Relaxed structures from a DFT study of a free-standing 1.17 nm thick (010) film of NiSi (Pnma); 7 atomic layers, with 3.5 O atoms/nm² adsorbed in an ordered layer on the top face

They can include metastable forms, forms that only their symmetry keeps from distorting, and reference structures, such as a clean host or a free molecule. Many lattices were held, and may come from another functional.

A film (14 Ni, 1 O and 14 Si atoms), relaxed in PBEsol:
29
Lattice="5.1166 0 0 0 5.5713 0 0 0 25" pbc="T T F"
Si 3.469 3.228 7.625
Si 0.918 5.226 7.61
Ni 2.645 1.102 7.693
Ni 0.086 1.779 7.67
Si 4.209 0.519 9.216
Si 1.632 2.367 9.215
Ni 5.092 3.894 9.218
Ni 2.535 4.562 9.24
Ni 2.623 1.09 10.886
Ni 0.071 1.787 10.903
Si 3.513 3.285 10.864
Si 0.924 5.147 10.878
Si 4.221 0.503 12.528
Si 1.662 2.375 12.53
Ni 2.535 4.57 12.495
Ni 5.085 3.879 12.581
Ni 2.644 1.097 14.171
Ni 0.06 1.768 14.165
Si 3.445 3.311 14.204
Si 0.998 5.181 14.172
Ni 5.106 3.861 15.656
Si 4.185 0.431 15.801
Si 1.687 2.381 15.816
Ni 2.513 4.513 16.016
Ni 0.135 1.694 17.215
Ni 2.682 1.155 17.366
Si 3.784 3.346 17.54
Si 0.812 5.141 17.5
O 4.928 4.192 18.528

A film (14 Ni, 1 O and 14 Si atoms), relaxed in PBEsol:
29
Lattice="5.1166 0 0 0 5.5713 0 0 0 25" pbc="T T F"
Ni 5.097 1.729 7.642
Si 3.371 3.172 7.6
Si 0.803 5.173 7.565
Ni 2.536 1.053 7.664
Si 4.104 0.464 9.187
Si 1.523 2.314 9.188
Ni 4.986 3.841 9.197
Ni 2.424 4.512 9.187
Si 3.387 3.239 10.83
Si 0.826 5.094 10.847
Ni 2.513 1.035 10.853
Ni 5.071 1.731 10.883
Si 4.096 0.438 12.501
Si 1.56 2.321 12.502
Ni 4.964 3.82 12.522
Ni 2.418 4.504 12.495
Ni 2.504 1.026 14.15
Ni 5.069 1.735 14.114
Si 0.853 5.094 14.147
Si 3.34 3.228 14.212
Si 4.09 0.427 15.734
Ni 4.987 3.812 15.723
Si 1.546 2.25 15.863
Ni 2.392 4.46 15.93
Ni 5.01 1.723 17.276
Ni 2.583 0.909 17.444
Si 0.689 5.202 17.459
Si 3.715 3.911 17.721
O 3.518 2.384 18.363

A film (14 Ni, 1 O and 14 Si atoms), relaxed in r2SCAN:
29
Lattice="5.1166 0 0 0 5.5713 0 0 0 25" pbc="T T F"
Ni 2.573 1.057 7.65
Si 3.4 3.173 7.572
Si 0.84 5.187 7.588
Ni 0.017 1.735 7.67
Si 4.126 0.463 9.187
Si 1.587 2.326 9.19
Ni 5.027 3.855 9.202
Ni 2.469 4.507 9.19
Si 0.877 5.127 10.842
Ni 2.551 1.057 10.887
Ni 5.105 1.741 10.865
Si 3.411 3.256 10.858
Si 4.15 0.459 12.519
Si 1.587 2.341 12.515
Ni 5.023 3.846 12.488
Ni 2.457 4.526 12.561
Ni 2.536 1.075 14.155
Ni 0.004 1.736 14.172
Si 3.472 3.223 14.157
Si 0.808 5.103 14.2
Ni 2.473 4.541 15.653
Si 4.166 0.451 15.814
Si 1.554 2.411 15.804
Ni 5 3.904 16.032
Ni 2.618 1.145 17.214
Ni 0.049 1.674 17.365
Si 3.291 3.264 17.507
Si 1.159 5.062 17.552
O 2.295 4.211 18.523
